Relaxed surfaces of W6SrO12 (R-3)

Miller indices refer to the conventional cell with roughly a = 7.6 Å, c = 14.2 Å. A slab's termination, or an adsorbate's site, needn't be the most stable one. Unless it was free, the lattice is the bulk crystal's, which may come from another functional.

A (3-1-21) slab (60 O, 5 Sr and 30 W atoms), relaxed in r2SCAN with the first 31 atoms held:
95
Lattice="6.4253 0 0 0.467 14.8986 0 0 0 27.5165" pbc="T T F"
W 0.625 3.23 11.834
W 1.898 11.818 11.925
W 3.715 13.838 11.977
O 0.49 1.4 12.416
O 1.869 9.938 12.414
O 2.441 3.364 12.51
O 4.451 5.791 12.571
O 6.402 7.755 12.665
O 5.49 14.116 12.667
W 3.644 10.216 13.104
W 6.267 5.925 13.247
W 5.461 12.236 13.156
O 6.296 3.935 13.684
O 3.791 8.19 13.704
O 1.077 12.338 13.716
Sr 4.439 1.775 13.758
O 1.843 6.111 13.8
O 5.554 10.26 13.812
O 3.049 14.514 13.833
W 3.078 12.524 14.269
W 3.884 6.214 14.361
W 5.701 8.233 14.413
O 3.855 4.333 14.849
O 2.943 10.695 14.852
O 4.894 12.658 14.946
O 0.012 0.187 15.006
O 1.963 2.15 15.1
O 1.051 8.512 15.103
W 5.63 4.612 15.539
W 1.022 6.631 15.591
W 1.828 0.321 15.683
O 0.904 8.986 6.998
O 6.457 1.868 7.697
O 1.816 3.891 7.739
W 1.876 2.138 8.43
W 1.151 8.209 8.51
O 1.132 6.408 8.632
O 1.747 0.174 8.896
O 5.618 4.326 8.894
O 3.801 2.203 8.973
O 3.032 8.492 9.089
O 4.975 10.591 9.059
Sr 6.807 13.182 9.207
W 5.855 2.359 9.368
W 1.149 4.52 9.501
W 4.941 8.746 9.514
O 5.773 0.553 10.052
O 3.186 4.738 10.149
O 5.039 6.946 10.104
O 0.503 8.977 10.1
O 2.451 11.397 10.095
O 4.431 13.323 10.208
W 1.191 0.889 10.674
W 2.967 2.872 10.704
W 5.21 5.125 10.687
W 4.264 11.483 10.793
O 4.974 3.076 11.265
O 4.453 9.516 11.335
O 1.788 13.76 11.298
O 3.087 0.944 11.409
O 0.842 5.53 11.354
O 6.275 11.741 11.381
Sr 2.249 7.612 11.544
Sr 0.671 10.837 15.973
O 5.791 2.606 16.108
O 3.071 6.708 16.136
O 1.132 4.689 16.219
O 4.892 8.934 16.181
O 2.078 12.919 16.162
O 3.904 0.475 16.252
W 5.081 6.966 16.723
W 5.912 0.678 16.813
W 1.262 2.662 16.842
W 4.136 13.324 16.829
O 4.914 5.127 17.308
O 0.469 7.052 17.421
O 2.417 9.473 17.416
O 4.306 11.503 17.413
O 6.159 13.711 17.367
O 3.106 2.998 17.465
W 4.404 9.704 18.002
W 1.771 13.929 18.016
W 3.023 1.191 18.149
Sr 2.538 5.267 18.309
O 6.313 9.958 18.428
O 5.078 1.348 18.544
O 4.371 7.859 18.457
O 0.707 3.377 18.62
O 3.728 14.124 18.623
O 1.788 12.041 18.885
W 1.769 10.241 19.006
W 0.578 1.413 19.087
O 2.421 1.683 19.819
O 1.104 14.558 19.777
O 2.016 9.463 20.519

A (3-1-21) slab (60 O, 5 Sr and 30 W atoms), relaxed in r2SCAN with the first 48 atoms held:
95
Lattice="6.4253 0 0 0.467 14.8986 0 0 0 29.9519" pbc="T T F"
W 1.898 11.818 11.925
W 3.715 13.838 11.977
O 0.49 1.4 12.416
O 1.869 9.938 12.414
O 2.441 3.364 12.51
O 4.451 5.791 12.571
O 6.402 7.755 12.665
O 5.49 14.116 12.667
W 3.644 10.216 13.104
W 6.267 5.925 13.247
W 5.461 12.236 13.156
O 6.296 3.935 13.684
O 3.791 8.19 13.704
O 1.077 12.338 13.716
Sr 4.439 1.775 13.758
O 1.843 6.111 13.8
O 5.554 10.26 13.812
O 3.049 14.514 13.833
W 3.078 12.524 14.269
W 3.884 6.214 14.361
W 5.701 8.233 14.413
O 3.855 4.333 14.849
O 2.943 10.695 14.852
O 4.894 12.658 14.946
O 0.012 0.187 15.006
O 1.963 2.15 15.1
O 1.051 8.512 15.103
W 5.63 4.612 15.539
W 1.022 6.631 15.591
W 1.828 0.321 15.683
O 5.777 2.585 16.14
O 2.324 13.229 16.119
O 3.829 0.507 16.236
O 1.115 4.655 16.247
O 3.063 6.734 16.152
Sr 0.467 11.07 16.194
O 5.035 8.91 16.268
W 5.064 6.92 16.705
W 5.87 0.609 16.796
W 1.262 2.629 16.848
O 4.929 5.09 17.287
O 6.308 13.628 17.285
O 0.455 7.054 17.381
O 2.465 9.481 17.442
O 3.037 2.907 17.538
O 4.416 11.445 17.536
W 3.008 1.027 18.027
W 1.658 13.906 17.975
O 0.107 2.047 7.69
O 1.908 4.119 7.823
W 1.898 2.196 8.436
O 1.954 0.356 8.872
O 3.846 2.421 8.982
O 5.795 4.499 8.987
W 5.867 2.546 9.391
W 1.192 4.499 9.489
O 5.818 0.681 10.012
O 2.528 11.304 10.18
O 2.976 4.921 10.293
O 4.36 13.311 10.27
W 1.175 0.885 10.594
W 3.026 2.998 10.73
W 4.302 11.482 10.884
O 5.046 3.061 11.312
O 4.271 9.534 11.324
O 3.088 0.963 11.444
Sr 2.733 7.288 11.42
O 6.282 11.632 11.436
O 1.817 13.791 11.359
O 0.569 5.268 11.458
W 0.602 3.183 11.803
W 4.301 9.613 18.108
Sr 2.354 5.552 18.321
O 1.805 11.875 18.543
O 4.31 7.584 18.595
O 5.056 1.144 18.658
O 0.65 3.272 18.708
O 6.286 9.786 18.665
O 3.574 13.94 18.674
W 0.636 1.396 19.083
W 1.872 9.796 19.222
W 3.658 11.87 19.269
O 1.906 7.944 19.723
O 2.435 1.449 19.848
O 0.953 14.438 19.761
O 5.501 12.186 19.929
W 3.741 8.351 20.436
W 5.477 10.305 20.531
Sr 5.015 14.357 20.632
O 5.55 8.4 21.019
O 1.073 10.487 20.985
O 3.089 12.553 21.075
W 3.019 10.636 21.505
O 3.023 8.78 22.142
O 4.812 10.856 22.242

A (3-1-24) slab (72 O, 6 Sr and 36 W atoms), relaxed in r2SCAN with the first 38 atoms held:
114
Lattice="6.4253 0 0 -2.4531 17.9026 0 0 0 25.7997" pbc="T T F"
O 5.31 2.641 11.842
O 0.023 6.549 11.834
W 0.724 8.359 11.756
O -1.051 9.102 11.81
O 1.39 10.333 11.834
O -1.077 15.322 11.824
W 3.347 15.906 11.832
O 1.531 16.591 11.754
O 1.496 3.764 11.939
Sr 3.972 5.156 11.886
O 2.634 7.672 11.931
W 2.144 12.31 11.941
O 0.143 12.893 11.949
W 4.528 13.458 11.875
W 0.964 14.757 11.898
O -2.324 17.883 11.939
O 2.57 1.211 11.962
W 0.795 1.954 12.017
O 3.96 11.625 12.019
O -0.455 4.453 13.78
W 2.71 14.124 13.783
O 0.935 14.866 13.837
W 2.541 1.32 13.902
W 5.403 2.62 13.924
O 3.362 3.185 13.851
W 1.361 3.768 13.859
O 0.871 8.406 13.869
Sr -0.467 10.921 13.913
O 2.009 12.314 13.861
O 3.376 16.098 13.861
W 0.158 0.172 13.968
O 4.582 0.755 13.976
O 2.115 5.745 13.966
O 4.556 6.976 13.989
W 2.781 7.718 14.044
O 3.482 9.529 13.966
O -1.805 13.436 13.957
O -0.479 17.389 14.046
O 2.379 15.575 5.359
O 0.131 14.461 6.66
W 1.641 15.342 6.881
O 4.159 4.963 7.11
O 6.232 0.345 7.164
O 1.188 3.718 7.238
O 2.641 1.594 7.324
O 1.249 16.959 7.671
W 4.503 0.997 7.773
W 0.491 1.991 7.89
W 3.407 3.353 7.856
W 5.814 4.343 7.858
O 0.069 6.379 7.895
O 2.573 7.642 7.902
O -1.087 8.984 7.86
O 1.364 10.169 7.873
O 2.66 14.197 7.905
W 0.7 8.31 7.991
Sr -0.11 12.726 8.345
O 4.367 0.768 9.65
W 5.131 2.603 9.7
O 3.326 3.419 9.743
O 0.654 1.791 9.833
O -0.615 4.576 9.787
W 2.555 7.674 9.78
W -1.025 9.028 9.839
W 1.452 10.096 9.793
O -0.398 10.844 9.802
W 0.157 6.57 9.913
O 4.584 7.122 9.934
O 3.365 9.539 9.861
O 2.005 12.179 9.907
O 4.577 13.404 9.925
O 0.847 14.749 9.872
O 3.475 15.929 9.903
O 1.965 5.839 9.968
W 2.745 14.114 9.972
Sr -0.157 17.281 10.052
Sr 1.209 16.699 15.748
W 0.76 1.964 15.827
O 1.541 10.239 15.832
O 0.03 0.148 15.897
O 2.658 1.329 15.928
O 5.354 2.674 15.874
O 1.5 3.899 15.892
O 0.14 6.539 15.938
O -1.079 8.956 15.866
W 3.348 9.508 15.887
O 3.903 5.234 15.998
W 2.053 5.982 16.007
W 4.53 7.049 15.961
W 0.95 8.404 16.019
O 4.121 11.502 16.012
O 2.851 14.286 15.967
O 0.179 12.658 16.057
W -1.625 13.475 16.1
O -0.862 15.31 16.149
Sr 3.616 3.352 17.455
W 2.805 7.768 17.808
O 0.845 1.881 17.894
O 2.141 5.909 17.926
O 4.592 7.094 17.94
O 0.933 8.436 17.898
O 3.436 9.699 17.905
W 4.116 11.735 17.941
W 0.099 12.725 17.944
W 3.014 14.087 17.909
W -0.998 15.081 18.027
O -0.197 17.021 18.129
O 0.865 14.484 18.476
O 2.317 12.36 18.562
O 3.698 15.733 18.636
O -0.653 11.115 18.69
W 1.865 0.736 18.919
O 3.374 1.617 19.14
O 1.126 0.503 20.441

A (10-11) slab (48 O, 4 Sr and 24 W atoms), relaxed in r2SCAN:
76
Lattice="7.5529 0 0 0 10.3968 0 0 0 27.2758" pbc="T T F"
O 3.285 2.285 8.181
O 7.185 7.696 8.204
Sr 0.061 0.144 8.283
O 6.575 4.926 8.51
O 2.59 10.102 8.646
W 4.168 0.764 8.948
W 0.514 6.063 8.915
O 5.871 1.804 8.984
O 2.127 7.188 9.107
O 5.398 9.6 9.426
O 1.64 4.439 9.465
O 4.957 6.848 9.738
O 1.173 1.657 9.805
W 2.796 2.751 9.989
W 6.511 7.896 10.011
O 4.408 3.958 10.188
W 5.985 5.338 10.347
O 0.572 9.244 10.325
W 2.203 0.174 10.598
W 5.344 2.288 10.81
W 1.527 7.514 10.863
O 6.913 3.653 11.09
O 3.112 8.878 11.236
W 0.983 4.956 11.295
W 4.769 10.154 11.382
O 6.37 0.834 11.554
O 2.537 6.072 11.643
O 2.137 3.288 11.857
O 5.856 8.422 11.872
O 5.336 5.758 12.229
O 1.616 0.673 12.368
W 6.942 6.734 12.426
W 3.274 1.672 12.467
O 4.892 2.804 12.818
O 0.989 7.928 12.862
O 0.362 5.191 13.104
O 4.232 0.102 13.157
Sr 3.747 7.46 13.578
Sr 0.029 2.648 13.698
O 7.097 10.006 14.119
O 3.414 4.918 14.172
O 2.788 2.18 14.413
O 6.437 7.304 14.458
W 4.387 3.374 14.849
W 0.503 8.437 14.809
O 2.161 9.435 14.908
O 5.994 4.351 15.047
O 5.474 1.687 15.404
O 1.639 6.82 15.419
O 1.239 4.037 15.633
O 4.96 9.274 15.721
W 6.56 10.351 15.894
O 0.664 1.231 16.039
W 2.793 5.152 15.981
O 4.417 6.455 16.186
W 2.249 2.594 16.413
W 5.985 7.82 16.466
W 1.573 9.934 16.678
W 5.344 4.77 16.929
O 3.204 0.864 16.95
O 6.921 6.15 17.088
W 4.818 2.212 17.264
W 0.98 7.357 17.286
O 6.372 3.261 17.538
O 2.603 8.452 17.471
O 2.137 5.669 17.811
O 5.931 0.509 17.85
O 1.649 2.92 18.168
O 5.458 8.305 18.291
W 7.161 9.344 18.327
W 3.262 4.045 18.361
O 1.186 0.006 18.63
O 4.754 5.182 18.766
Sr 3.716 9.964 18.993
O 4.144 2.413 19.071
O 0.492 7.823 19.095

A (12-32) slab (60 O, 5 Sr and 30 W atoms), relaxed in r2SCAN with the first 27 atoms held:
95
Lattice="9.9162 0 0 -2.5739 10.0731 0 0 0 27.1707" pbc="T T F"
O 5.684 7.138 11.402
W 2.362 4.341 12.318
W 0.007 2.986 12.368
W 0.053 5.633 12.381
W 7.289 7.272 12.456
W 4.98 8.564 12.518
W 7.335 9.918 12.469
O 1.658 5.767 13.435
O -0.876 7.178 13.493
O -0.931 9.911 13.495
O 9.185 1.402 13.565
O 6.441 2.831 13.583
O 1.675 2.929 13.616
O 4.078 4.205 13.554
O -0.688 4.303 13.588
O 6.484 5.731 13.605
Sr 1.59 8.603 13.585
O 4.095 1.367 13.736
O 4.11 7.295 13.675
O 4.055 10.029 13.677
W 5.76 7.288 14.702
W -1.801 8.643 14.652
W 5.806 9.934 14.715
W 5.7 1.501 14.79
W 5.746 4.147 14.803
W 3.391 2.792 14.852
O -2.505 10.068 15.769
O 4.846 2.022 7.322
O 6.337 7.064 7.579
W 3.97 0.624 8.263
O 0.683 8.874 8.327
W 6.022 3.212 8.363
W 4.83 6.785 8.391
O 4.951 4.872 8.469
O 6.899 1.651 8.874
O 2.343 4.149 8.95
O 4.779 8.651 8.939
O -0.082 2.839 9.042
O 7.39 4.218 9.036
O -0.047 5.724 8.99
Sr -1.588 7.575 8.959
O 2.484 1.386 9.108
O 2.76 7.062 9.059
W 1.854 8.608 9.902
W 3.873 10.064 9.875
W 1.478 2.904 10.127
W -0.756 4.26 10.138
W 1.628 5.522 10.081
W 4.075 1.147 10.629
O 3.284 2.836 11.248
O 3.314 5.504 11.168
O 0.953 7.102 11.155
O -1.877 8.576 11.216
O 5.77 1.36 11.281
O 8.242 5.806 11.264
O 3.325 8.673 11.307
O 0.856 9.651 11.322
O 5.605 9.972 11.278
O 0.774 1.432 11.356
O 8.256 3.042 11.373
Sr 5.834 4.246 11.471
Sr -0.081 2.887 15.699
O 7.413 4.091 15.797
O 4.979 5.701 15.815
O 2.323 7.556 15.849
O 7.427 1.327 15.907
O 2.469 4.297 15.923
O -0.017 5.773 15.89
O 7.491 7.235 15.892
O -0.146 8.534 15.864
O 4.8 0.031 16.016
O 2.439 1.629 16.003
O 5.056 8.63 15.955
W 1.678 5.987 16.542
W 6.509 2.873 17.032
W 4.275 4.229 17.044
W 4.125 1.611 17.09
W -0.694 7.143 17.295
W 1.325 8.598 17.269
O 2.992 0.071 18.111
O 8.279 2.915 18.135
O 5.835 4.294 18.129
O 3.269 5.747 18.062
O 5.8 1.41 18.181
O 3.41 2.984 18.221
O -1.6 8.555 18.231
Sr 4.767 9.632 18.212
O -1.146 5.483 18.297
O 0.802 2.261 18.701
W 0.923 0.348 18.78
W -0.269 3.921 18.808
O 2.496 8.333 18.843
W 1.783 6.509 18.908
O 9.332 0.07 19.592
O 0.907 5.112 19.848
